Relaxed structures: Fm-3m TiN(100) on I4/mmm Ca4As2O(001)

9 cells of TiN(100) on 4 of Ca4As2O(001), with [01-1] along [010]; the film is strained by +0.9% and +0.9% in the plane and −0.1% along its normal. The learned potential PET-MAD placed the film on the substrate, for up to three pairs of terminations. DFT then relaxed up to 6 Å on each side of the interface, with the rest of the substrate held and the rest of the film rigid, and the same atoms of each slab alone.

The interface (24 As, 48 Ca, 54 N, 12 O and 54 Ti atoms), relaxed in r2SCAN+rVV10:
192
Lattice="9.0607 0 0 0 9.0607 0 0 0 48" pbc="T T F"
Ca 0.002 0.004 7.245
Ca 4.532 0.004 7.245
Ca 0.002 4.535 7.245
Ca 4.532 4.535 7.245
As 2.263 2.263 7.651
As 6.793 2.263 7.651
As 2.263 6.793 7.651
As 6.793 6.793 7.651
O -0.001 4.529 9.716
O 4.53 4.529 9.716
O -0.001 9.06 9.716
O 4.53 9.06 9.716
Ca 2.263 0 9.763
Ca 6.793 0 9.763
Ca 4.527 2.265 9.766
Ca 9.058 2.265 9.766
Ca 2.263 4.531 9.763
Ca 6.793 4.531 9.763
Ca 4.527 6.795 9.766
Ca 9.058 6.795 9.766
As 2.265 2.265 11.864
As 6.795 2.265 11.864
As 2.265 6.795 11.864
As 6.795 6.795 11.864
Ca 0 0 12.393
Ca 4.53 0 12.393
Ca 0 4.53 12.393
Ca 4.53 4.53 12.393
Ca 2.265 2.265 14.809
Ca 6.795 2.265 14.809
Ca 2.265 6.795 14.809
Ca 6.795 6.795 14.809
As 0 0 15.338
As 4.53 0 15.338
As 0 4.53 15.338
As 4.53 4.53 15.338
Ca 2.265 0 17.441
Ca 6.795 0 17.441
Ca 0 2.265 17.441
O 2.265 2.265 17.441
Ca 4.53 2.265 17.441
O 6.795 2.265 17.441
Ca 2.265 4.53 17.441
Ca 6.795 4.53 17.441
Ca 0 6.795 17.441
O 2.265 6.795 17.441
Ca 4.53 6.795 17.441
O 6.795 6.795 17.441
As 0 0 19.543
As 4.53 0 19.543
As 0 4.53 19.543
As 4.53 4.53 19.543
Ca 2.265 2.265 20.072
Ca 6.795 2.265 20.072
Ca 2.265 6.795 20.072
Ca 6.795 6.795 20.072
Ca 0 0 22.488
Ca 4.53 0 22.488
Ca 0 4.53 22.488
Ca 4.53 4.53 22.488
As 2.265 2.265 23.017
As 6.795 2.265 23.017
As 2.265 6.795 23.017
As 6.795 6.795 23.017
Ca 0.032 2.265 25.035
Ca 4.498 2.265 25.035
Ca 6.795 4.562 25.035
Ca 6.795 9.028 25.035
O 4.54 0.009 25.102
O 9.052 0.009 25.103
O 4.54 4.521 25.103
O 9.052 4.521 25.104
Ca 2.265 4.559 25.178
Ca 0.029 6.795 25.178
Ca 4.501 6.795 25.177
Ca 2.265 9.032 25.177
As 6.795 2.264 27.135
As 2.265 2.265 27.256
As 2.267 6.796 27.267
As 6.795 6.796 27.256
Ca 4.696 0.165 27.654
Ca 8.894 0.166 27.655
Ca 4.696 4.364 27.655
Ca 8.894 4.363 27.655
N 5.244 0.713 30.053
N 8.342 0.713 30.054
Ti 6.793 2.262 30.08
N 5.244 3.811 30.054
N 8.342 3.811 30.054
N 2.262 0.706 30.245
N 2.262 3.818 30.245
N 5.237 6.792 30.245
N 8.349 6.792 30.245
Ti 0.832 2.262 30.27
Ti 3.692 2.262 30.269
Ti 6.793 5.362 30.27
Ti 6.793 8.222 30.269
Ti 0.808 5.337 30.415
Ti 3.717 5.337 30.414
N 2.262 6.792 30.378
Ti 0.808 8.246 30.414
Ti 3.717 8.246 30.413
N 6.793 2.262 32.201
Ti 5.312 0.781 32.272
Ti 8.273 0.781 32.272
N 0.729 2.262 32.273
N 3.796 2.262 32.273
Ti 5.312 3.743 32.272
Ti 8.273 3.742 32.273
N 0.747 5.277 32.347
N 3.778 5.276 32.346
N 6.793 5.259 32.273
N 0.747 8.308 32.346
N 3.778 8.308 32.346
N 6.793 8.325 32.273
Ti 2.263 0.806 32.363
Ti 2.263 3.717 32.363
Ti 2.263 6.793 32.445
Ti 5.337 6.792 32.363
Ti 8.248 6.793 32.363
N 2.263 0.757 34.441
N 5.287 0.755 34.405
N 8.3 0.755 34.406
Ti 0.748 2.262 34.382
Ti 3.778 2.262 34.381
Ti 6.793 2.262 34.37
N 2.263 3.767 34.441
N 5.287 3.768 34.406
N 8.3 3.769 34.406
Ti 0.756 5.285 34.412
Ti 3.77 5.285 34.412
Ti 6.793 5.277 34.381
N 5.289 6.792 34.441
N 8.298 6.792 34.441
Ti 0.756 8.299 34.412
Ti 3.77 8.299 34.412
Ti 6.794 8.307 34.381
N 2.263 6.792 34.48
Ti 2.262 0.752 36.519
Ti 5.282 0.752 36.519
Ti 8.303 0.752 36.519
N 0.755 2.261 36.491
N 3.775 2.261 36.491
N 6.795 2.261 36.491
Ti 2.262 3.772 36.519
Ti 5.282 3.772 36.519
Ti 8.303 3.772 36.519
N 0.755 5.282 36.491
N 3.775 5.282 36.491
N 6.795 5.282 36.491
Ti 2.262 6.793 36.519
Ti 5.282 6.793 36.519
Ti 8.303 6.793 36.519
N 0.755 8.302 36.491
N 3.775 8.302 36.491
N 6.795 8.302 36.491
N 2.265 0.751 38.613
N 5.285 0.751 38.613
N 8.306 0.751 38.613
Ti 0.753 2.261 38.593
Ti 3.773 2.261 38.593
Ti 6.794 2.261 38.593
N 2.265 3.771 38.613
N 5.285 3.771 38.613
N 8.306 3.771 38.613
Ti 0.753 5.281 38.593
Ti 3.773 5.281 38.593
Ti 6.794 5.281 38.593
N 2.265 6.791 38.613
N 5.285 6.791 38.613
N 8.306 6.791 38.613
Ti 0.753 8.301 38.593
Ti 3.773 8.301 38.593
Ti 6.794 8.301 38.593
Ti 2.265 0.75 40.585
Ti 5.286 0.75 40.585
Ti 8.306 0.75 40.585
Ti 2.265 3.77 40.585
Ti 5.286 3.77 40.585
Ti 8.306 3.77 40.585
Ti 2.265 6.79 40.585
Ti 5.286 6.79 40.585
Ti 8.306 6.79 40.585
N 0.757 2.262 40.758
N 3.777 2.262 40.758
N 6.797 2.262 40.758
N 0.757 5.282 40.758
N 3.777 5.282 40.758
N 6.797 5.282 40.758
N 0.757 8.303 40.758
N 3.777 8.303 40.758
N 6.797 8.303 40.758

The strained slab of Fm-3m TiN(100) alone (54 N and 54 Ti atoms), relaxed in r2SCAN+rVV10:
108
Lattice="9.0607 0 0 0 9.0607 0 0 0 24" pbc="T T F"
N 2.263 0.752 6.725
N 5.283 0.752 6.725
N 8.303 0.752 6.725
N 2.263 3.773 6.725
N 5.283 3.773 6.725
N 8.303 3.773 6.725
N 2.263 6.793 6.725
N 5.283 6.793 6.725
N 8.303 6.793 6.725
Ti 0.753 2.262 6.887
Ti 3.773 2.263 6.887
Ti 6.793 2.262 6.887
Ti 0.753 5.282 6.887
Ti 3.773 5.283 6.887
Ti 6.793 5.282 6.887
Ti 0.753 8.303 6.887
Ti 3.773 8.303 6.887
Ti 6.793 8.303 6.887
N 0.753 2.263 8.844
N 3.773 2.262 8.844
N 6.793 2.263 8.844
N 0.753 5.283 8.844
N 3.773 5.283 8.844
N 6.793 5.283 8.844
N 0.753 8.303 8.844
N 3.773 8.303 8.844
N 6.793 8.303 8.844
Ti 2.263 0.752 8.906
Ti 5.284 0.752 8.906
Ti 8.303 0.752 8.906
Ti 2.263 3.773 8.906
Ti 5.283 3.773 8.906
Ti 8.303 3.772 8.906
Ti 2.263 6.793 8.906
Ti 5.283 6.793 8.906
Ti 8.303 6.793 8.906
Ti 0.753 2.263 10.945
Ti 3.773 2.263 10.945
Ti 6.794 2.263 10.945
Ti 0.753 5.283 10.945
Ti 3.773 5.283 10.945
Ti 6.794 5.283 10.945
Ti 0.753 8.303 10.945
Ti 3.773 8.303 10.945
Ti 6.794 8.303 10.945
N 2.263 0.752 10.985
N 5.283 0.753 10.985
N 8.304 0.753 10.985
N 2.263 3.773 10.985
N 5.283 3.773 10.985
N 8.304 3.773 10.985
N 2.263 6.793 10.985
N 5.283 6.793 10.985
N 8.303 6.793 10.985
N 0.755 2.262 13.041
N 3.775 2.262 13.041
N 6.795 2.262 13.041
N 0.755 5.282 13.041
N 3.775 5.282 13.041
N 6.795 5.282 13.041
N 0.755 8.303 13.041
N 3.775 8.303 13.041
N 6.795 8.303 13.041
Ti 2.262 0.753 13.069
Ti 5.282 0.753 13.069
Ti 8.303 0.753 13.069
Ti 2.262 3.773 13.069
Ti 5.282 3.773 13.069
Ti 8.303 3.773 13.069
Ti 2.262 6.793 13.069
Ti 5.282 6.793 13.069
Ti 8.303 6.793 13.069
Ti 0.753 2.261 15.143
Ti 3.773 2.261 15.143
Ti 6.794 2.261 15.143
Ti 0.753 5.282 15.143
Ti 3.773 5.282 15.143
Ti 6.794 5.282 15.143
Ti 0.753 8.302 15.143
Ti 3.773 8.302 15.143
Ti 6.794 8.302 15.143
N 2.265 0.752 15.163
N 5.285 0.752 15.163
N 8.306 0.752 15.163
N 2.265 3.772 15.163
N 5.285 3.772 15.163
N 8.306 3.772 15.163
N 2.265 6.792 15.163
N 5.285 6.792 15.163
N 8.306 6.792 15.163
Ti 2.265 0.751 17.135
Ti 5.285 0.751 17.135
Ti 8.306 0.751 17.135
Ti 2.265 3.771 17.135
Ti 5.285 3.771 17.135
Ti 8.306 3.771 17.135
Ti 2.265 6.791 17.135
Ti 5.285 6.791 17.135
Ti 8.306 6.791 17.135
N 0.757 2.263 17.308
N 3.777 2.263 17.308
N 6.797 2.263 17.308
N 0.757 5.283 17.308
N 3.777 5.283 17.308
N 6.797 5.283 17.308
N 0.757 8.303 17.308
N 3.777 8.303 17.308
N 6.797 8.303 17.308
